Relaxed crystal structures

PdNb2S5 (C2/m), relaxed in r2SCAN+rVV10:
{"group": "C2/m", "cell": {"a": 12.242, "b": 3.298, "c": 15.478, "beta": 105.75}, "sites": [["Pd", "2a", 0, 0, 0], ["Pd", "2c", 0, 0, 0.5], ["Nb", "4i", 0.1482, 0, 0.375], ["Nb", "4i", 0.4271, 0, 0.8184], ["S", "4i", 0.078, 0, 0.8784], ["S", "4i", 0.1726, 0, 0.1114], ["S", "4i", 0.251, 0, 0.6948], ["S", "4i", 0.3534, 0, 0.4955], ["S", "4i", 0.4958, 0, 0.3123]]}

BaPdS2 (Cmcm), relaxed in r2SCAN+rVV10:
{"group": "Cmcm", "cell": {"a": 6.784, "b": 10.662, "c": 5.599}, "sites": [["Pd", "4a", 0, 0, 0], ["Ba", "4c", 0, 0.3496, 0.25], ["S", "8g", 0.2374, 0.0964, 0.25]]}

PdAl2S4 (P42/mnm), relaxed in r2SCAN+rVV10:
{"group": "P4_2/mnm", "cell": {"a": 5.068, "c": 11.709}, "sites": [["Pd", "2a", 0, 0, 0], ["Al", "4d", 0, 0.5, 0.25], ["S", "8j", 0.2447, 0.2447, 0.1339]]}

PdAl2S4 (P21/c), relaxed in r2SCAN+rVV10:
{"group": "P2_1/n", "cell": {"a": 5.08, "b": 5.068, "c": 11.458, "beta": 97.25}, "sites": [["Pd", "2a", 0, 0, 0], ["Al", "4e", -0.0095, 0.5694, 0.2499], ["S", "4e", 0.2092, 0.3097, 0.134], ["S", "4e", 0.7164, 0.8194, 0.1268]]}

PdGa2S4 (P21/c), relaxed in r2SCAN+rVV10:
{"group": "P2_1/n", "cell": {"a": 5.071, "b": 5.058, "c": 11.499, "beta": 97.85}, "sites": [["Pd", "2a", 0, 0, 0], ["Ga", "4e", -0.0117, 0.5731, 0.2501], ["S", "4e", 0.2088, 0.3171, 0.1312], ["S", "4e", 0.7103, 0.821, 0.123]]}

PdS (P42/m), relaxed in r2SCAN+rVV10:
{"group": "P4_2/m", "cell": {"a": 6.447, "c": 6.614}, "sites": [["Pd", "2e", 0, 0, 0.25], ["Pd", "2c", 0, 0.5, 0], ["Pd", "4j", 0.4688, 0.2576, 0], ["S", "8k", 0.1935, 0.3076, 0.229]]}

PdAl2S4 (I4/m), relaxed in r2SCAN+rVV10:
{"group": "I4/m", "cell": {"a": 6.798, "c": 6.124}, "sites": [["Pd", "2a", 0, 0, 0], ["Al", "4d", 0, 0.5, 0.25], ["S", "8h", 0.3088, 0.159, 0]]}

PdGa2S4 (I4/m), relaxed in r2SCAN+rVV10:
{"group": "I4/m", "cell": {"a": 6.814, "c": 6.168}, "sites": [["Pd", "2a", 0, 0, 0], ["Ga", "4d", 0, 0.5, 0.25], ["S", "8h", 0.306, 0.1596, 0]]}

PdB2S4 (I4/m), relaxed in r2SCAN+rVV10:
{"group": "I4/m", "cell": {"a": 6.592, "c": 5.207}, "sites": [["Pd", "2a", 0, 0, 0], ["B", "4d", 0, 0.5, 0.25], ["S", "8h", 0.3303, 0.1326, 0]]}

PdIn2S4 (I4/m), relaxed in r2SCAN+rVV10:
{"group": "I4/m", "cell": {"a": 6.856, "c": 6.799}, "sites": [["Pd", "2a", 0, 0, 0], ["In", "4d", 0, 0.5, 0.25], ["S", "8h", 0.2949, 0.1745, 0]]}

PdGa2S4 (I4/m), relaxed in r2SCAN:
{"group": "I4/m", "cell": {"a": 6.924, "c": 6.184}, "sites": [["Pd", "2a", 0, 0, 0], ["Ga", "4d", 0, 0.5, 0.25], ["S", "8h", 0.3044, 0.1514, 0]]}

PdGa2S4 (C2/m), relaxed in r2SCAN+rVV10:
{"group": "C2/m", "cell": {"a": 6.285, "b": 3.602, "c": 12.494, "beta": 106.38}, "sites": [["Pd", "2a", 0, 0, 0], ["Ga", "4i", 0.542, 0, 0.281], ["S", "4i", 0.6415, 0, 0.1208], ["S", "4i", 0.262, 0, 0.3684]]}

PdGa2S4 (Imma), relaxed in r2SCAN+rVV10:
{"group": "Imma", "cell": {"a": 6.946, "b": 6.798, "c": 11.11}, "sites": [["Pd", "4a", 0, 0, 0], ["Ga", "4d", 0.25, 0.25, 0.75], ["Ga", "4e", 0, 0.25, 0.3985], ["S", "8h", 0, 1, 0.2583], ["S", "8i", 0.2285, 0.25, 0.9742]]}
